Relaxed point defects in HgCd2Te3 (Cc)

Each is one defect in a periodic cell, named by the atoms that it adds and removes. Nearby atoms may have rearranged, and its site needn't be the most stable one. Unless it was free, the lattice is the bulk crystal's, which may come from another functional.

One interstitial Cl atom (Cd16ClHg8Te24, charge +1), loosely relaxed in r2SCAN+rVV10:
49
Lattice="-6.6579 -6.9147 7.5303 -6.6579 6.9147 7.5303 -9.311 -6.9147 -7.5294" pbc="T T T"
Cd -10.541 -3.533 -3.779
Hg -10.546 -7.937 -3.74
Te -12.044 -5.726 -2.921
Te -7.917 -3.565 -2.816
Hg -12.245 -5.753 -0.127
Cd -11.957 -10.337 -0.013
Cd -8.01 -3.487 0.024
Cd -4.083 -1.159 0.022
Cd -11.948 -1.136 -0.007
Te -9.534 -5.741 0.756
Te -13.344 -8.091 0.941
Te -13.332 -3.391 0.924
Te -9.287 -1.142 0.897
Te -5.353 -3.467 0.995
Te -1.414 -1.223 0.954
Cl -7.47 -5.75 3.255
Cd -10.097 -5.771 3.533
Cd -13.166 1.172 3.629
Cd -17.215 -5.725 3.675
Hg -9.285 -1.139 3.704
Cd -5.406 1.161 3.704
Hg -13.429 -8.114 3.789
Cd -13.352 -3.367 3.75
Cd -5.042 -3.305 3.803
Te -10.725 -8.16 4.727
Te -18.335 -8.085 4.718
Te -14.583 -5.719 4.661
Te -18.382 -3.391 4.712
Te -10.697 -3.362 4.721
Te -6.629 -1.173 4.677
Te -14.552 -1.03 4.699
Te -10.556 1.188 4.662
Te -6.624 3.504 4.683
Te -5.856 -5.772 5.118
Hg -14.676 -5.733 7.484
Cd -10.749 -3.406 7.549
Cd -14.681 -1.079 7.534
Cd -6.656 -1.103 7.483
Hg -10.694 1.184 7.497
Cd -6.653 3.475 7.494
Hg -6.939 -5.734 7.81
Te -20.017 -5.738 8.317
Te -12.011 -5.742 8.428
Te -15.958 -3.414 8.432
Te -8.001 1.184 8.401
Te -8.076 -3.326 8.472
Te -12.015 -1.089 8.506
Cd -15.917 -3.413 11.228
Hg -11.623 -1.353 11.297

One interstitial Cl atom (Cd16ClHg8Te24, atomic moments summing to 0.7 μB), relaxed in r2SCAN+rVV10:
49
Lattice="-6.6579 -6.9147 7.5303 -6.6579 6.9147 7.5303 -9.311 -6.9147 -7.5294" pbc="T T T"
Cd -10.513 -3.551 -3.79
Hg -10.536 -7.957 -3.725
Te -12.078 -5.731 -2.997
Te -7.902 -3.544 -2.792
Hg -12.319 -5.737 -0.209
Cd -8.048 -3.511 0.046
Cd -11.981 -1.082 -0.007
Cd -4.061 -1.149 -0.012
Te -9.649 -5.739 0.646
Te -13.356 -8.093 0.919
Te -13.362 -3.372 0.904
Te -9.309 -1.148 0.91
Te -5.362 -3.434 0.956
Te -1.409 -1.18 0.956
Cl -7.423 -5.71 3.083
Cd -9.905 -5.747 3.474
Cd -17.252 -5.734 3.744
Cd -13.353 -3.379 3.729
Hg -9.302 -1.151 3.722
Cd -5.446 1.16 3.664
Hg -13.413 -8.102 3.766
Cd -5.154 -3.365 3.769
Cd -13.098 1.162 3.795
Te -18.347 -8.136 4.714
Te -10.707 -8.097 4.692
Te -14.595 -5.719 4.663
Te -18.434 -3.367 4.697
Te -10.699 -3.395 4.7
Te -6.637 -1.173 4.683
Te -14.549 -1.058 4.734
Te -6.642 3.495 4.683
Te -10.484 1.192 4.757
Hg -14.709 -5.736 7.487
Cd -18.649 -3.47 7.516
Cd -10.729 -3.412 7.528
Cd -6.681 -1.123 7.498
Cd -6.695 3.492 7.501
Cd -14.708 -1.052 7.568
Hg -10.682 1.173 7.591
Hg -6.871 -5.747 7.665
Te -12.029 -5.741 8.393
Te -15.978 -3.409 8.436
Te -19.96 -5.737 8.547
Te -8.061 -3.377 8.459
Te -12.022 -1.123 8.498
Te -7.983 1.179 8.456
Cd -15.944 -3.395 11.238
Hg -11.715 -1.29 11.31
Te -12.197 1.138 12.763

One interstitial F atom (Cd16FHg8Te24, charge +1), loosely relaxed in r2SCAN+rVV10:
49
Lattice="-6.6579 -6.9147 7.5303 -6.6579 6.9147 7.5303 -9.311 -6.9147 -7.5294" pbc="T T T"
Cd -10.561 -3.507 -3.782
Hg -10.571 -8.01 -3.729
Te -11.998 -5.747 -2.917
Te -7.915 -3.539 -2.85
Cd -15.914 -8.036 -0.055
Hg -12.062 -5.767 -0.107
Cd -15.919 -3.491 -0.046
Cd -7.982 -3.462 -0.013
Cd -11.943 -1.168 -0.026
Cd -4.037 -1.176 0.007
Hg -16.215 -12.688 0.296
Te -9.379 -5.763 0.788
Te -13.288 -8.08 0.921
Te -13.283 -3.444 0.912
Te -9.29 -1.153 0.898
Te -5.332 -3.498 0.951
Te -1.374 -1.273 0.951
Cd -9.904 -5.772 3.511
F -7.591 -5.701 3.609
Cd -13.235 1.143 3.616
Cd -17.209 -5.77 3.666
Cd -13.304 -3.416 3.734
Cd -5.093 -3.349 3.747
Hg -9.272 -1.15 3.716
Cd -5.354 1.148 3.7
Hg -13.346 -8.114 3.763
Te -14.573 -5.751 4.645
Te -10.601 1.16 4.63
Te -18.436 -8.085 4.693
Te -10.649 -8.138 4.711
Te -18.442 -3.461 4.697
Te -10.648 -3.406 4.717
Te -6.609 -1.178 4.664
Te -14.558 -1.099 4.681
Te -6.621 3.465 4.67
Te -6.093 -5.757 4.975
Hg -14.66 -5.764 7.466
Cd -18.609 -3.441 7.51
Cd -10.71 -3.441 7.548
Cd -14.641 -1.148 7.515
Hg -10.674 1.145 7.462
Te -20.018 -5.768 8.288
Te -11.99 -5.771 8.42
Te -15.951 -3.456 8.425
Te -7.985 1.146 8.388
Te -8.033 -3.345 8.46
Te -11.994 -1.114 8.494
Cd -15.924 -3.456 11.231
Hg -11.765 -1.266 11.305

One interstitial F atom (Cd32FHg16Te48, charge -1), relaxed in r2SCAN+rVV10:
97
Lattice="-7.9844 -13.8294 0.0004 -7.9844 13.8294 0.0004 5.3313 0 -15.0601" pbc="T T T"
Cd -6.634 3.445 -15.055
Cd -2.628 10.363 -15.054
Cd -2.639 -3.449 -15.048
Cd 1.313 -1.111 -14.995
Hg -2.482 1.152 -15.006
Cd 1.339 3.406 -15.012
Cd -2.642 5.748 -15.046
Te -3.971 -1.133 -14.155
Te 0.033 5.768 -14.152
Te -3.963 -10.352 -14.118
Te 0.032 -8.07 -14.117
Te -3.962 -5.76 -14.11
Te -7.949 -3.463 -14.119
Te 0.026 -3.476 -14.13
Te 4.011 -1.166 -14.127
Te -7.966 1.143 -14.104
Te -3.975 3.436 -14.135
Te -3.961 8.061 -14.111
Te 0.078 1.158 -13.895
Cd -3.961 -10.369 -11.306
Cd -3.979 -5.775 -11.295
Cd 0.029 -3.551 -11.319
Cd -7.971 -3.459 -11.295
Hg -4.054 -1.194 -11.342
Cd -7.97 1.144 -11.282
Cd -4.034 3.474 -11.326
Hg -7.98 5.771 -11.277
Hg 0.034 5.859 -11.341
Cd -3.983 8.061 -11.295
Hg -3.96 12.66 -11.307
Cd -0.035 1.141 -10.906
Te -1.388 -1.291 -10.448
Te 2.745 1.15 -10.359
Te -1.38 3.581 -10.442
Te -5.305 -8.074 -10.341
Te -1.34 -5.786 -10.303
Te -5.332 -3.497 -10.322
Te -9.286 -1.16 -10.332
Te -5.311 1.146 -10.348
Te -9.297 3.447 -10.336
Te -5.32 5.773 -10.331
Te -1.336 8.103 -10.324
Te -5.311 10.36 -10.338
F -0.146 1.14 -8.523
Cd -1.16 -0.818 -7.684
Cd -1.15 3.096 -7.679
Hg -5.347 -12.674 -7.54
Cd -5.311 -8.036 -7.514
Hg -9.322 -5.867 -7.474
Cd -5.201 -3.44 -7.493
Cd -9.332 -1.174 -7.511
Hg -5.407 1.14 -7.514
Cd -9.303 3.462 -7.514
Cd -5.216 5.757 -7.504
Cd -5.303 10.329 -7.508
Hg -1.376 -5.684 -7.443
Te -2.536 5.567 -6.663
Te -2.648 -8.056 -6.584
Te -6.616 -5.723 -6.587
Te -10.624 -3.5 -6.581
Te -2.538 -3.277 -6.618
Te -6.669 -1.199 -6.574
Te 1.406 -1.19 -6.554
Te -10.612 1.151 -6.571
Te -6.65 3.496 -6.569
Te -6.637 8.024 -6.591
Te -6.578 -10.34 -6.534
Te -2.791 1.141 -6.468
Hg -2.641 5.737 -3.882
Cd -6.634 -5.778 -3.773
Cd -10.617 -3.459 -3.765
Cd -2.637 -3.447 -3.818
Hg -6.62 -1.154 -3.754
Cd -10.593 1.147 -3.766
Cd -6.628 3.437 -3.754
Hg -10.621 5.736 -3.756
Cd -6.631 8.055 -3.773
Cd -6.64 -10.372 -3.733
Cd -2.693 1.145 -3.669
Hg -6.633 12.65 -3.749
Te -3.961 -5.758 -2.86
Te -3.959 8.045 -2.867
Te -7.978 -8.065 -2.815
Te -7.966 -3.475 -2.807
Te -11.942 -1.152 -2.821
Te -7.948 1.146 -2.776
Te 0.004 1.14 -2.823
Te -11.959 3.429 -2.807
Te -3.988 3.472 -2.764
Te -7.958 5.752 -2.808
Te -7.977 10.339 -2.807
Te -3.979 -1.186 -2.749
Hg -11.94 -5.766 -0.053
Hg -7.977 -12.677 0
Cd -7.957 -8.054 -0.005
Hg -3.959 -5.771 -0.046
Cd -11.965 -1.148 -0.015

One interstitial B atom (BCd16Hg8Te24, charge +3), relaxed in r2SCAN+rVV10:
49
Lattice="-6.6579 -6.9147 7.5303 -6.6579 6.9147 7.5303 -9.311 -6.9147 -7.5294" pbc="T T T"
Hg -10.756 -8.184 -3.826
Cd -10.621 -3.431 -3.698
Te -11.906 -5.78 -2.868
Te -7.978 -3.555 -2.8
Hg -12.472 -5.863 -0.18
Cd -3.988 -0.937 -0.073
Cd -11.956 -10.308 -0.047
Cd -15.894 -8.073 -0.009
Cd -15.938 -3.514 0.04
Cd -7.857 -3.406 -0.009
Cd -11.98 -1.166 0.039
Hg -15.988 -12.657 0.611
Te -5.223 -3.275 0.881
Te -1.354 -1.202 0.862
Te -13.268 -3.471 0.953
Te -9.338 -1.252 0.981
Te -13.306 -8.139 1.079
Te -8.849 -5.906 1.133
Cd -17.258 -5.67 3.653
Cd -5.322 -3.463 3.655
Cd -13.255 1.146 3.701
Cd -13.329 -3.495 3.771
Hg -9.169 -1.003 3.766
Cd -5.259 1.073 3.768
Hg -13.412 -8.09 3.959
Cd -9.598 -5.589 3.951
Te -6.69 -5.956 4.279
Te -14.686 -1.147 4.486
Te -10.692 -8.018 4.676
Te -14.672 -5.738 4.715
Te -18.692 -3.517 4.696
Te -6.578 -1.219 4.728
Te -10.642 1.188 4.681
Te -6.745 3.278 4.747
Te -18.442 -7.99 4.764
Te -10.712 -3.207 4.769
Cd -14.641 -1.433 7.204
Hg -14.838 -5.844 7.506
Cd -10.597 -3.718 7.488
Hg -10.627 1.348 7.466
Te -19.913 -5.719 8.408
Te -7.996 1.101 8.418
Te -12.143 -5.731 8.505
Te -15.998 -3.48 8.477
Te -8.039 -3.361 8.517
Te -12.174 -0.882 8.672
B -13.638 0.419 9.692
Cd -16.041 -3.388 11.283
Hg -11.714 -1.599 11.724

One interstitial B atom (BCd16Hg8Te24, charge +1), loosely relaxed in r2SCAN+rVV10:
49
Lattice="-6.6579 -6.9147 7.5303 -6.6579 6.9147 7.5303 -9.311 -6.9147 -7.5294" pbc="T T T"
Te -11.93 -5.742 -3.367
Te -7.992 -3.527 -2.915
Hg -10.672 -8.062 -1.916
Hg -12.462 -4.915 -0.879
Cd -15.817 -7.968 -0.161
Cd -8.033 -3.544 -0.122
B -11.12 -7.208 0.049
Cd -11.944 -1.077 0.041
Cd -3.906 -1.266 0.152
Te -5.41 -3.577 0.914
Te -12.973 -7.938 1.007
Te -9.48 -6.022 0.963
Te -9.293 -1.277 0.956
Te -13.416 -3.32 1.057
Te -1.406 -1.197 1.384
Cd -17.276 -10.204 3.575
Cd -5.395 1.245 3.551
Cd -17.282 -5.791 3.715
Cd -5.338 -3.5 3.741
Cd -13.271 1.075 3.741
Cd -9.281 3.375 3.698
Cd -9.377 -5.878 3.844
Hg -9.271 -1.156 3.799
Cd -13.241 -3.569 3.934
Hg -13.19 -8.095 3.993
Te -18.626 -3.479 4.598
Te -6.543 -1.107 4.592
Te -18.614 -8.049 4.748
Te -14.654 -5.838 4.711
Te -6.697 -5.772 4.703
Te -10.566 -3.492 4.71
Te -14.616 -1.226 4.659
Te -10.626 1.118 4.712
Te -10.549 -8.206 4.84
Te -6.656 3.446 4.751
Cd -18.702 -3.669 7.433
Hg -6.93 -6.051 7.511
Cd -10.47 -3.45 7.539
Cd -14.389 -1.323 7.473
Hg -14.647 -5.854 7.554
Hg -10.565 1.101 7.551
Cd -6.826 3.646 7.567
Te -11.932 -5.762 8.302
Te -7.751 -3.389 8.316
Te -15.983 -3.527 8.419
Te -7.865 1.151 8.439
Te -20.115 -5.815 8.464
Te -11.834 -1.206 8.56
Hg -11.992 -1.151 11.402

One interstitial B atom (BCd16Hg8Te24, charge -1), relaxed in r2SCAN+rVV10:
49
Lattice="-6.6579 -6.9147 7.5303 -6.6579 6.9147 7.5303 -9.311 -6.9147 -7.5294" pbc="T T T"
Cd -11.036 -3.694 -3.889
Hg -10.833 -7.834 -3.707
Te -8.367 -3.917 -2.858
Te -12.137 -5.769 -2.443
Cd -7.976 -3.416 -0.094
Cd -11.981 -1.241 -0.113
Hg -15.912 -12.672 0.092
Cd -3.961 -0.991 0.124
Te -13.445 -8.282 0.497
Te -13.25 -3.577 0.768
Te -5.287 -3.376 0.812
Te -9.302 -1.088 0.787
Te -9.322 -5.665 0.92
Te -1.281 -1.154 0.965
Hg -12.078 -6.049 1.901
Hg -13.594 -8.809 3.611
Cd -16.854 -5.941 3.631
Cd -5.043 -3.398 3.649
Cd -13.324 -3.21 3.555
Hg -9.332 -1.016 3.624
Cd -8.935 -5.427 3.683
Cd -13.216 1.047 3.721
B -12.512 -6.977 3.852
Cd -5.327 1.252 3.856
Te -18.307 -3.604 4.463
Te -6.645 -1.18 4.457
Te -18.496 -8.061 4.591
Te -10.637 -3.311 4.581
Te -10.57 1.342 4.642
Te -14.71 -1.112 4.703
Te -6.756 3.597 4.651
Te -14.194 -5.64 4.787
Te -6.384 -5.619 4.752
Te -10.531 -7.509 4.852
Cd -18.648 -3.548 7.254
Cd -6.75 -1.245 7.257
Cd -10.704 -3.41 7.396
Cd -14.647 -1.039 7.532
Hg -10.615 1.191 7.5
Cd -6.622 3.469 7.484
Hg -14.678 -5.599 7.626
Te -19.861 -5.831 8.423
Te -8.069 -3.477 8.379
Te -11.962 -1.101 8.43
Te -7.899 1.099 8.351
Te -16.06 -3.304 8.472
Te -11.995 -5.63 8.552
Cd -16.148 -3.076 11.31
Hg -11.906 -1.091 11.285

One interstitial B atom (BCd16Hg8Te24, atomic moments summing to 0.6 μB), loosely relaxed in r2SCAN+rVV10:
49
Lattice="-6.6579 -6.9147 7.5303 -6.6579 6.9147 7.5303 -9.311 -6.9147 -7.5294" pbc="T T T"
Hg -10.91 -7.803 -3.769
Cd -10.9 -3.67 -3.799
Te -8.172 -3.693 -2.824
Te -12.083 -5.736 -2.404
Cd -11.959 -1.181 -0.117
Cd -7.93 -3.378 0.003
Hg -15.939 -12.688 0.071
Cd -4.021 -1.024 0.097
Te -13.319 -8.17 0.357
Te -13.277 -3.493 0.775
Te -9.294 -5.67 0.89
Te -5.263 -3.415 0.88
Te -1.336 -1.154 0.935
Te -9.314 -1.091 0.855
Hg -12.017 -5.859 1.866
Hg -13.665 -8.769 3.075
Cd -16.949 -5.911 3.63
Cd -13.35 -3.218 3.598
B -12.565 -6.865 3.742
Cd -9.006 -5.529 3.687
Cd -5.083 -3.434 3.708
Hg -9.298 -1.035 3.694
Cd -13.234 1.051 3.767
Cd -5.28 1.272 3.899
Te -18.344 -3.58 4.504
Te -6.606 -1.168 4.52
Te -18.505 -8.061 4.604
Te -10.644 -3.346 4.594
Te -14.77 -1.104 4.69
Te -10.587 1.3 4.677
Te -6.776 3.589 4.651
Te -10.702 -7.668 4.778
Te -14.269 -5.746 4.781
Te -6.45 -5.675 4.753
Cd -18.617 -3.625 7.294
Cd -6.748 -1.263 7.321
Cd -10.664 -3.396 7.406
Cd -14.627 -1.06 7.508
Hg -10.597 1.16 7.527
Cd -6.644 3.478 7.474
Hg -14.599 -5.671 7.694
Te -16.021 -3.347 8.432
Te -11.962 -1.113 8.443
Te -7.88 1.102 8.362
Te -19.911 -5.822 8.465
Te -8.037 -3.487 8.451
Te -11.937 -5.625 8.583
Cd -16.138 -3.185 11.251
Hg -11.9 -1.115 11.291

One interstitial B atom (BCd16Hg8Te24, charge +2, atomic moments summing to 0.5 μB), loosely relaxed in r2SCAN+rVV10:
49
Lattice="-6.6579 -6.9147 7.5303 -6.6579 6.9147 7.5303 -9.311 -6.9147 -7.5294" pbc="T T T"
Hg -10.64 -8.125 -3.752
Te -11.903 -5.755 -2.886
Te -7.96 -3.504 -2.903
Hg -12.431 -5.786 -0.174
Cd -8.026 -3.338 -0.132
Cd -15.846 -8.069 0.001
Cd -15.861 -3.478 0.004
Cd -11.957 -1.116 -0.027
Cd -4.122 -1.235 0.077
Hg -16.136 -12.7 0.55
Te -1.415 -1.294 0.921
Te -9.32 -1.135 0.937
Te -13.231 -8.122 1.027
Te -5.417 -3.756 0.996
Te -13.226 -3.408 0.978
Te -8.914 -5.751 1.144
B -6.731 -5.73 1.951
Cd -17.275 -10.332 3.734
Cd -17.284 -5.765 3.713
Hg -9.287 -1.217 3.749
Cd -13.244 1.14 3.717
Cd -13.307 -3.477 3.801
Cd -5.24 -3.3 3.823
Cd -5.281 1.146 3.752
Hg -13.363 -8.021 3.891
Cd -9.502 -5.763 3.997
Te -6.641 -5.753 4.267
Te -10.574 1.162 4.549
Te -14.615 -1.134 4.62
Te -18.556 -8.05 4.709
Te -14.662 -5.727 4.734
Te -18.589 -3.498 4.713
Te -6.643 -1.103 4.725
Te -6.65 3.395 4.731
Te -10.691 -8.146 4.794
Te -10.692 -3.391 4.812
Hg -10.423 1.116 7.307
Cd -14.667 -1.25 7.394
Cd -18.627 -3.484 7.513
Hg -14.652 -5.751 7.568
Cd -10.796 -3.334 7.64
Te -20.02 -5.766 8.408
Te -8.064 -3.349 8.431
Te -7.875 1.14 8.45
Te -11.987 -5.76 8.482
Te -15.984 -3.451 8.459
Te -12.074 -0.874 8.537
Cd -15.931 -3.402 11.259
Hg -11.882 -1.325 11.396

One interstitial N atom (Cd16Hg8NTe24, charge -3), relaxed in r2SCAN+rVV10:
49
Lattice="-6.6579 -6.9147 7.5303 -6.6579 6.9147 7.5303 -9.311 -6.9147 -7.5294" pbc="T T T"
Hg -10.358 -8.075 -3.695
Cd -10.788 -3.388 -3.656
Te -11.972 -5.838 -2.904
Te -8.056 -3.509 -2.891
Cd -12.104 -10.434 -0.073
Hg -12.126 -5.666 -0.073
Cd -7.99 -3.426 -0.064
Cd -11.947 -1.144 -0.064
Cd -4.111 -1.156 0.096
Hg -15.964 -12.61 0.213
Cd -15.965 -3.464 0.198
Te -9.447 -5.652 0.739
Te -13.318 -8.066 0.907
Te -5.335 -3.554 0.934
Te -9.324 -1.185 0.976
Te -1.383 -1.137 0.994
Te -13.301 -3.365 1.066
Cd -8.902 -6.291 3.511
Hg -13.422 -8.069 3.78
Cd -5.357 -3.394 3.766
Cd -5.355 1.065 3.768
Cd -17.451 -5.839 3.858
Cd -13.194 -3.418 3.908
Hg -9.658 -1.164 3.936
Cd -13.198 1.097 3.902
Te -10.468 -3.785 4.508
Te -10.462 1.469 4.467
Te -14.721 -5.72 4.634
Te -18.632 -3.393 4.638
Te -18.915 -8.071 4.681
Te -6.791 -1.161 4.676
Te -10.821 -8.063 4.824
Te -6.519 -5.594 4.969
Te -14.479 -1.158 4.986
Te -6.532 3.254 4.972
Hg -10.527 1.171 7.233
Cd -10.54 -3.54 7.29
Hg -14.717 -5.819 7.473
Cd -6.664 -1.134 7.496
Cd -14.525 -1.143 8.091
Te -11.656 -1.169 8.186
Te -16.107 -3.551 8.284
Te -12.024 -5.688 8.466
Te -19.931 -5.82 8.59
Te -8.004 -3.391 8.569
Te -7.977 1.135 8.562
N -14.486 -1.14 10.286
Cd -15.554 -2.903 11.053
Hg -12.444 -1.17 11.094

One interstitial N atom (Cd16Hg8NTe24, charge -1), relaxed in r2SCAN+rVV10:
49
Lattice="-6.6579 -6.9147 7.5303 -6.6579 6.9147 7.5303 -9.311 -6.9147 -7.5294" pbc="T T T"
Hg -10.726 -8.031 -3.729
Te -11.999 -5.7 -2.819
Te -7.978 -3.516 -2.83
Hg -15.791 -12.687 -0.034
Cd -11.809 -10.222 0.047
Hg -11.98 -5.543 0.02
Cd -7.83 -3.908 -0.02
Cd -11.811 -1.145 -0.007
Cd -3.984 -1.132 0.109
N -8.022 -5.924 0.612
Te -13.337 -8.035 0.927
Te -13.377 -3.304 0.91
Te -9.155 -1.414 0.857
Te -5.202 -3.474 0.985
Te -1.299 -1.064 0.953
Te -9.795 -6.453 1.387
Hg -9.34 -1.109 3.643
Cd -13.304 -3.548 3.719
Cd -13.262 1.173 3.662
Cd -17.291 -10.348 3.754
Hg -13.351 -8.111 3.753
Cd -17.243 -5.754 3.764
Cd -5.297 -3.463 3.79
Cd -5.348 1.154 3.772
Cd -9.496 -5.68 4.03
Te -14.612 -1.167 4.48
Te -18.615 -8.04 4.696
Te -6.72 -5.73 4.674
Te -18.598 -3.471 4.734
Te -6.666 -1.164 4.69
Te -10.597 1.206 4.654
Te -6.68 3.47 4.688
Te -10.708 -8.13 4.848
Te -14.613 -5.794 4.764
Te -10.709 -3.32 4.814
Cd -14.119 -0.844 7.174
Cd -6.65 -1.186 7.513
Hg -10.525 1.179 7.531
Cd -6.715 3.543 7.506
Cd -10.559 -3.569 7.623
Hg -14.831 -5.746 7.669
Te -19.76 -5.704 8.382
Te -15.757 -3.221 8.365
Te -12.038 -5.776 8.487
Te -7.888 -3.515 8.469
Te -11.693 -1.19 8.516
Te -7.863 1.173 8.471
Cd -15.985 -3.369 11.182
Hg -12.03 -1.113 11.321

One interstitial N atom (Cd16Hg8NTe24, charge +1), loosely relaxed in r2SCAN+rVV10:
49
Lattice="-6.6579 -6.9147 7.5303 -6.6579 6.9147 7.5303 -9.311 -6.9147 -7.5294" pbc="T T T"
Hg -10.727 -8.146 -3.851
Te -11.879 -5.749 -2.879
Te -7.96 -3.539 -2.807
Hg -12.261 -5.856 -0.126
Cd -4.014 -1.081 -0.055
Cd -15.875 -8.036 -0.011
Cd -15.873 -3.51 -0.014
Cd -7.937 -3.539 0.031
Cd -11.892 -1.139 0.011
Hg -16.033 -12.642 0.364
Te -1.33 -1.219 0.83
Te -13.198 -3.46 0.942
Te -5.265 -3.379 0.911
Te -13.256 -8.147 1.034
Te -9.258 -1.211 0.956
Te -8.97 -5.859 1.231
N -7.196 -6.53 2.271
Cd -17.223 -10.345 3.693
Cd -17.226 -5.714 3.691
Cd -5.382 -3.537 3.718
Cd -5.264 1.094 3.735
Cd -13.198 1.167 3.694
Cd -13.278 -3.453 3.768
Hg -9.223 -1.039 3.766
Hg -13.368 -8.084 3.927
Cd -9.664 -5.595 4.017
Te -6.823 -5.875 4.292
Te -14.661 -1.115 4.513
Te -10.66 -8.083 4.68
Te -18.445 -8.039 4.73
Te -14.61 -5.723 4.719
Te -18.672 -3.502 4.658
Te -6.576 -1.183 4.71
Te -10.572 1.257 4.666
Te -6.574 3.401 4.701
Te -10.712 -3.2 4.872
Cd -14.692 -1.211 7.278
Cd -18.565 -3.443 7.459
Hg -10.664 1.19 7.494
Hg -14.641 -5.814 7.566
Cd -10.88 -3.198 7.73
Te -19.941 -5.738 8.373
Te -15.932 -3.454 8.419
Te -8.073 -3.351 8.393
Te -7.961 1.146 8.427
Te -11.955 -5.702 8.458
Te -12.21 -0.844 8.651
Cd -15.86 -3.367 11.232
Hg -11.783 -1.232 11.512

One interstitial N atom (Cd16Hg8NTe24, charge +3), relaxed in r2SCAN+rVV10:
49
Lattice="-6.6579 -6.9147 7.5303 -6.6579 6.9147 7.5303 -9.311 -6.9147 -7.5294" pbc="T T T"
Hg -10.756 -8.188 -3.829
Cd -10.6 -3.416 -3.7
Te -11.879 -5.771 -2.874
Te -7.966 -3.547 -2.788
Hg -12.481 -5.876 -0.192
Cd -4.017 -0.994 -0.063
Cd -11.96 -10.312 -0.048
Cd -15.894 -8.034 -0.008
Cd -15.904 -3.53 0.021
Cd -7.863 -3.447 0.018
Cd -11.961 -1.156 0.038
Hg -16.012 -12.693 0.621
Te -5.226 -3.339 0.898
Te -1.367 -1.239 0.851
Te -13.237 -3.474 0.956
Te -9.321 -1.249 0.972
Te -13.307 -8.142 1.083
Te -8.776 -5.904 1.207
Cd -17.237 -5.662 3.641
Cd -5.328 -3.493 3.672
Hg -9.128 -0.924 3.745
Cd -13.212 1.185 3.689
Cd -13.325 -3.473 3.78
Cd -5.235 1.078 3.775
Hg -13.391 -8.093 3.97
Cd -9.675 -5.542 3.971
Te -6.738 -5.943 4.151
Te -14.68 -1.109 4.447
Te -10.674 -8.016 4.683
Te -14.649 -5.732 4.704
Te -18.684 -3.517 4.696
Te -6.555 -1.212 4.733
Te -10.607 1.245 4.682
Te -6.673 3.318 4.73
Te -18.42 -7.976 4.762
Te -10.716 -3.121 4.801
Cd -14.712 -1.404 7.159
Hg -14.853 -5.832 7.488
Cd -10.527 -3.854 7.46
Hg -10.687 1.231 7.484
Te -19.929 -5.723 8.39
Te -8.012 1.12 8.406
Te -12.15 -5.768 8.51
Te -16 -3.468 8.469
Te -8.012 -3.359 8.512
Te -12.315 -0.76 8.722
N -13.867 0.126 9.826
Cd -15.957 -3.347 11.277
Hg -11.708 -1.489 11.695

One interstitial N atom (Cd16Hg8NTe24, charge -2, atomic moments summing to 0.7 μB), loosely relaxed in r2SCAN+rVV10:
49
Lattice="-6.6579 -6.9147 7.5303 -6.6579 6.9147 7.5303 -9.311 -6.9147 -7.5294" pbc="T T T"
Hg -10.381 -8.076 -3.666
Te -11.962 -5.824 -2.885
Te -8.065 -3.515 -2.87
Cd -12.077 -10.401 -0.056
Hg -12.12 -5.704 -0.052
Cd -11.938 -1.147 -0.084
Cd -7.986 -3.418 -0.049
Cd -15.926 -3.433 0.13
Cd -4.086 -1.153 0.109
Hg -15.932 -12.693 0.164
Te -9.427 -5.666 0.769
Te -13.323 -8.07 0.935
Te -5.334 -3.536 0.938
Te -13.278 -3.377 1.042
Te -9.329 -1.189 0.99
Te -1.368 -1.159 1.006
Cd -9.021 -6.265 3.541
Cd -17.429 -10.315 3.816
Hg -13.467 -8.069 3.8
Cd -17.425 -5.825 3.803
Cd -5.329 -3.394 3.756
Cd -5.327 1.066 3.76
Cd -13.219 -3.424 3.892
Hg -9.649 -1.16 3.949
Cd -13.219 1.111 3.877
Te -10.491 1.444 4.517
Te -10.5 -3.75 4.552
Te -18.866 -8.066 4.655
Te -14.726 -5.713 4.662
Te -18.622 -3.411 4.653
Te -6.771 -1.161 4.668
Te -10.861 -8.066 4.841
Te -6.551 -5.641 4.876
Te -6.536 3.323 4.871
Te -14.479 -1.152 4.972
Cd -10.542 -3.54 7.343
Hg -10.537 1.186 7.29
Hg -14.708 -5.836 7.5
Cd -6.656 -1.145 7.486
Cd -14.524 -1.131 8.054
Te -16.069 -3.526 8.311
Te -11.677 -1.165 8.275
Te -12.018 -5.7 8.47
Te -7.96 -3.441 8.511
Te -7.942 1.157 8.507
Te -19.91 -5.81 8.56
N -14.552 -1.13 10.315
Cd -15.655 -2.921 11.081
Hg -12.407 -1.147 11.108

One interstitial N atom (Cd16Hg8NTe24, atomic moments summing to 0.7 μB), relaxed in r2SCAN+rVV10:
49
Lattice="-6.6579 -6.9147 7.5303 -6.6579 6.9147 7.5303 -9.311 -6.9147 -7.5294" pbc="T T T"
Hg -10.674 -8.047 -3.691
Te -7.94 -3.503 -2.862
Te -11.948 -5.701 -2.781
Cd -7.894 -3.797 -0.06
Hg -15.819 -12.684 0.005
Hg -12.276 -5.51 0.017
Cd -11.812 -1.11 -0.026
Cd -4.008 -1.166 0.096
N -8.301 -5.891 0.383
Te -13.337 -8.065 0.924
Te -9.171 -1.369 0.876
Te -5.262 -3.516 0.955
Te -13.415 -3.209 0.978
Te -1.332 -1.057 0.981
Te -9.963 -6.443 1.352
Hg -9.279 -1.123 3.679
Cd -13.229 1.166 3.675
Cd -17.261 -10.346 3.757
Hg -13.33 -8.068 3.761
Cd -17.238 -5.758 3.75
Cd -13.293 -3.493 3.791
Cd -5.282 -3.455 3.765
Cd -5.286 1.159 3.776
Cd -9.387 -5.753 4.089
Te -14.588 -1.121 4.595
Te -10.569 1.186 4.641
Te -18.585 -8.046 4.69
Te -14.604 -5.772 4.748
Te -6.645 -5.746 4.69
Te -18.591 -3.477 4.711
Te -6.616 -1.155 4.681
Te -6.649 3.451 4.698
Te -10.672 -8.153 4.821
Te -10.644 -3.375 4.757
Cd -14.171 -0.967 7.337
Cd -18.467 -3.34 7.542
Cd -6.662 -1.175 7.496
Hg -10.499 1.186 7.494
Cd -6.738 3.569 7.511
Hg -14.719 -5.773 7.631
Cd -10.558 -3.547 7.572
Te -19.785 -5.698 8.396
Te -15.763 -3.289 8.367
Te -11.985 -5.772 8.491
Te -7.899 -3.493 8.469
Te -11.687 -1.168 8.521
Te -7.857 1.18 8.463
Cd -15.94 -3.407 11.179
Hg -11.989 -1.156 11.34
